Relaxed crystal structures

Ho2InTe (Cmcm), relaxed in r2SCAN+rVV10:
{"group": "Cmcm", "cell": {"a": 4.438, "b": 23.382, "c": 4.245}, "sites": [["Ho", "4c", 0, 0.0639, 0.25], ["Ho", "4c", 0, 0.3253, 0.25], ["In", "4c", 0, 0.4567, 0.25], ["Te", "4c", 0, 0.1931, 0.25]]}

Ho2InTe (Fm-3m), relaxed in r2SCAN+rVV10:
{"group": "Fm-3m", "cell": {"a": 7.494}, "sites": [["In", "4a", 0, 0, 0], ["Te", "4b", 0.5, 0.5, 0.5], ["Ho", "8c", 0.25, 0.25, 0.25]]}

HoTe (Pm-3m), relaxed in r2SCAN+rVV10:
{"group": "Pm-3m", "cell": {"a": 3.74}, "sites": [["Ho", "1a", 0, 0, 0], ["Te", "1b", 0.5, 0.5, 0.5]]}
